Relaxed surfaces of BeFe2Pt6 (Fm-3m)

Miller indices refer to the conventional cell with roughly a = 8.0 Å. A slab's termination, or an adsorbate's site, needn't be the most stable one. Unless it was free, the lattice is the bulk crystal's, which may come from another functional.

A (311) slab (10 Be, 20 Fe and 60 Pt atoms), relaxed in r2SCAN:
90
Lattice="9.8489 0 0 -3.2832 10.8882 0 0 0 25.1823" pbc="T T F"
Pt 4.992 5.231 6.987
Pt 3.35 10.676 6.987
Be -0.175 3.067 7.354
Be -1.816 8.511 7.354
Pt 4.171 1.066 7.482
Pt 2.529 6.511 7.482
Fe 3.049 3.881 7.634
Fe 1.407 9.325 7.634
Pt 8.79 1.098 7.662
Pt 7.553 3.938 7.736
Pt 7.148 6.542 7.662
Pt 5.911 9.382 7.736
Pt 1.598 1.952 8.392
Pt -0.044 7.396 8.392
Fe 6.403 1.827 8.523
Pt 0.754 4.688 8.458
Fe 4.761 7.271 8.523
Pt -0.887 10.132 8.458
Be 5.474 4.58 9.01
Be 3.832 10.024 9.01
Pt 4.129 2.72 9.66
Pt -0.773 2.758 9.73
Pt -2.414 8.202 9.73
Pt 2.487 8.164 9.66
Fe 0.043 0.005 9.758
Fe -1.598 5.449 9.758
Pt 3.289 5.39 9.82
Pt 1.648 10.834 9.82
Pt 2.463 0.785 10.699
Fe 1.607 3.419 10.746
Pt 6.585 3.449 10.732
Pt 0.821 6.229 10.699
Fe -0.035 8.863 10.746
Pt 4.943 8.893 10.732
Pt 7.416 0.734 10.769
Pt 5.774 6.178 10.769
Fe 4.972 1.514 12.016
Pt 4.261 4.199 12.001
Fe 3.331 6.959 12.016
Pt 2.619 9.643 12.001
Pt -0.177 1.516 12.097
Pt -0.945 4.106 12.06
Pt -1.818 6.96 12.097
Pt -2.586 9.55 12.06
Be 1.642 0.495 12.591
Be 0 5.939 12.591
Pt 2.586 2.328 13.122
Pt 1.818 4.918 13.085
Pt 0.945 7.772 13.122
Pt 0.177 10.362 13.085
Pt 7.23 2.235 13.182
Fe 6.518 4.919 13.166
Pt 5.588 7.679 13.182
Fe 4.877 10.363 13.166
Pt 5.716 0.256 14.414
Fe 0.035 3.014 14.436
Pt 4.075 5.7 14.414
Fe -1.607 8.459 14.436
Pt 0.821 0.205 14.483
Pt 4.906 2.985 14.45
Pt -0.821 5.649 14.483
Pt 3.264 8.429 14.45
Fe 3.24 0.985 15.425
Pt 8.201 1.044 15.362
Fe 1.598 6.429 15.425
Pt 6.559 6.488 15.362
Pt 2.414 3.676 15.452
Pt 7.362 3.714 15.522
Pt 0.773 9.12 15.452
Pt 5.72 9.158 15.522
Be 6.016 1.854 16.172
Be 4.375 7.298 16.172
Pt 0.887 1.745 16.724
Fe 5.088 4.607 16.659
Pt -0.754 7.19 16.724
Fe 3.446 10.051 16.659
Pt 0.044 4.482 16.79
Pt -1.598 9.926 16.79
Pt 3.938 2.495 17.446
Pt 2.296 7.939 17.446
Fe 8.442 2.553 17.548
Pt 2.7 5.336 17.52
Fe 6.8 7.997 17.548
Pt 1.059 10.78 17.52
Pt 7.32 5.367 17.7
Pt 5.678 10.811 17.7
Be 1.816 3.367 17.829
Be 0.175 8.811 17.829
Pt 6.499 1.202 18.195
Pt 4.857 6.646 18.195

A (211) slab (8 Be, 16 Fe and 48 Pt atoms, net moment 0.3 μB), relaxed in r2SCAN with the first 24 atoms held:
72
Lattice="5.6861 0 0 0 13.9283 0 0 0 27.4215" pbc="T T F"
Pt 2.843 1.21 11.319
Pt 1.361 10.496 12.034
Pt 4.325 10.496 12.034
Pt 1.482 3.433 12.104
Pt 4.204 3.433 12.104
Pt 0 12.718 12.82
Fe 2.843 5.804 12.89
Be 2.843 9.286 12.89
Fe 2.843 12.768 12.89
Pt 0 5.853 12.96
Pt 1.482 1.21 13.676
Pt 4.204 1.21 13.676
Pt 1.361 8.076 13.746
Pt 4.325 8.076 13.746
Be 0 0 14.532
Pt 2.843 3.433 14.462
Fe 0 3.482 14.532
Fe 0 10.446 14.532
Pt 2.843 10.496 14.601
Pt 1.361 5.853 15.317
Pt 4.325 5.853 15.317
Pt 1.482 12.719 15.387
Pt 4.204 12.719 15.387
Pt 0 8.076 16.103
Pt 4.86 1.224 7.532
Be 5.572 9.44 7.71
Pt 1.581 10.919 7.687
Pt 1.214 3.705 8.051
Pt 4.257 3.726 8.062
Pt 3.209 13.021 8.101
Pt 2.752 5.919 8.338
Fe 0.105 12.909 8.349
Fe 5.646 5.97 8.406
Pt 1.353 8.224 8.878
Pt 4.241 8.167 8.91
Be 3.554 1.035 9.219
Pt 1.195 1.251 9.164
Pt 5.52 10.584 9.659
Fe 2.9 10.478 9.765
Fe 2.769 3.63 9.966
Be 5.658 3.803 10.071
Pt 1.522 12.777 10.5
Pt 4.308 12.934 10.542
Pt 1.335 5.807 10.634
Pt 4.255 5.791 10.636
Pt 2.771 8.056 11.191
Fe 5.649 8.129 11.248
Fe 5.676 1.199 11.424
Fe 2.833 8.087 15.998
Fe 2.806 1.157 16.173
Pt 5.614 1.23 16.23
Pt 1.412 3.495 16.786
Pt 4.178 3.479 16.787
Pt 1.465 10.28 16.879
Pt 4.366 10.438 16.922
Be 2.815 5.483 17.351
Fe 5.612 5.656 17.456
Fe 0.057 12.736 17.656
Pt 2.677 12.63 17.763
Be 0.711 8.251 18.203
Pt 4.038 8.035 18.257
Pt 1.398 1.119 18.511
Pt 4.196 1.062 18.543
Fe 2.803 3.316 19.016
Pt 5.596 3.367 19.083
Fe 2.948 10.305 19.073
Pt 0.366 10.193 19.32
Pt 1.414 5.56 19.36
Pt 4.058 5.581 19.37
Pt 4.424 12.296 19.735
Be 2.729 13.774 19.712
Pt 2.017 8.062 19.889
